Crystal record: Zr2NiAu (Pmc21)

This crystal was built from Zr2CoPt (Pmc21; itself a constructed crystal) by replacing Co by Ni, then replacing Pt by Au.

Method
The geometry is from r2SCAN (our DFT code, 500 eV cutoff) under symmetry constraints. Values from the hybrid HSE06 (our DFT code), PBEsol (our DFT code) and the machine-learned potential MACE-MPA-0 follow a separate relaxation.

Computing times, on virtual CPUs of a shared AMD EPYC server
Method | k-points | One run
r2SCAN (our DFT code) | 10×8×6 | 2.8 min on 1 CPU
r2SCAN (VASP) | 10×8×6 | not given
PBEsol (our DFT code) | 10×8×6 | 1.9 min on 1 CPU
mBEEF (VASP) | 10×8×6 | not given
r2SCAN (our DFT code, second run) | 10×8×6 | 1.8 min on 1 CPU
HSE06 (our DFT code) | 8×7×5 | 3.5 min on 8 CPUs
MACE-MPA-0 | n/a | under 1 s on 1 CPU
One run is the wall time to compute the 8-atom cell from scratch, at fixed geometry with those k-points, plus any analysis of its bands, orbitals and charges, which differs between methods.

The properties listed below are for a state with no moment on Ni. HSE06 tends to make a metal's bands too wide and its moments too large, so a GGA is often nearer to measurement. The density of states is a broadened average over interpolated bands, and can be 20% or more from the value at the Fermi level itself.

Structure
data_Zr2NiAu
_symmetry_space_group_name_H-M 'Pmc21'
_symmetry_Int_Tables_number 26
_cell_length_a 4.24
_cell_length_b 5.503
_cell_length_c 6.363
_cell_angle_alpha 90
_cell_angle_beta 90
_cell_angle_gamma 90
loop_
_atom_site_label
_atom_site_fract_x
_atom_site_fract_y
_atom_site_fract_z
Ni1 0 0.6014 0.1285
Zr1 0 0.1467 0.005
Zr2 0.5 0.4026 0.3494
Au1 0.5 0.1007 0.7101

Properties
Method | Formation energy (eV/atom) | Volume per atom (Å³) | Bulk modulus (GPa) | Density of states at E_F (states/eV per atom)
r2SCAN | −0.493 | 18.56 | n/a | 0.90
HSE06 | −0.455 | 18.48 | n/a | 0.73
PBEsol | −0.490 | 18.06 | n/a | 0.96
MACE-MPA-0 | −0.427 | 18.81 | 118 | n/a

It has no band gap in r2SCAN. It has none in HSE06 either. The force field EAM has no result, as it relaxes the crystal to another structure.

Stability
At 0 K, MACE-MPA-0 finds it unstable, with imaginary vibration in a supercell of 64 atoms (down to 62i cm⁻¹).